Relaxed structures from a DFT study of the gas-phase ligand exchange Ni(acac)2 + BH3 → NiH(acac) + BH2OC(CH3)(CHC(CH3)(O)); acac: acetylacetonate

They can include metastable forms and fragments. Learned potentials proposed many of the starting structures.

An intermediate (1 B, 10 C, 17 H, 1 Ni and 4 O atoms, triplet), relaxed in ωB97X-D3(BJ):
33
pbc="F F F"
Ni 0.476 0.797 0.463
C -2.613 3.415 1.56
H -3.671 3.252 1.808
H -2.107 3.899 2.41
H -2.538 4.101 0.702
C -1.889 2.133 1.226
O -0.659 2.273 0.935
C -2.595 0.915 1.258
H -3.649 0.96 1.53
C -2.057 -0.357 0.975
C -2.954 -1.57 1.069
H -2.543 -2.255 1.827
H -2.938 -2.103 0.106
H -3.988 -1.314 1.33
O -0.857 -0.604 0.641
C 0.542 0.147 -3.784
H 0.084 1.12 -4.003
H 1.404 -0.03 -4.444
H -0.199 -0.645 -3.981
C 0.937 0.08 -2.327
O 0.424 0.924 -1.559
C 1.849 -0.969 -1.946
H 2.151 -1.672 -2.722
C 2.384 -1.137 -0.691
C 3.31 -2.254 -0.33
H 2.828 -2.883 0.434
H 3.567 -2.865 -1.204
H 4.224 -1.841 0.125
O 2.113 -0.277 0.259
B 2.263 -0.347 1.821
H 1.374 0.49 2.161
H 1.972 -1.45 2.217
H 3.355 0.067 2.137

The reactants' complex (1 B, 10 C, 17 H, 1 Ni and 4 O atoms, triplet), relaxed in ωB97X-D3(BJ):
33
pbc="F F F"
Ni 0.346 0.488 -0.154
C -2.896 2.702 1.422
H -3.886 2.232 1.538
H -2.621 3.137 2.396
H -2.937 3.485 0.655
C -1.88 1.658 1.057
O -1.275 1.736 -0.017
C -1.586 0.596 2.044
H -2.262 0.64 2.906
C -1.455 -0.781 1.521
C -2.081 -1.897 2.307
H -1.712 -1.846 3.344
H -1.829 -2.869 1.864
H -3.174 -1.764 2.338
O -0.806 -1.041 0.501
C 3.984 -1.51 -0.968
H 3.862 -2.284 -0.195
H 4.411 -1.958 -1.875
H 4.68 -0.757 -0.566
C 2.646 -0.853 -1.217
O 2.111 -0.319 -0.195
C 2.102 -0.863 -2.514
H 2.669 -1.362 -3.299
C 0.9 -0.227 -2.878
C 0.458 -0.248 -4.323
H 0.354 0.789 -4.678
H 1.158 -0.79 -4.972
H -0.537 -0.715 -4.383
O 0.125 0.396 -2.086
B -0.004 0.988 2.56
H 0.732 0.978 1.538
H 0.399 0.142 3.328
H 0.003 2.117 3.004
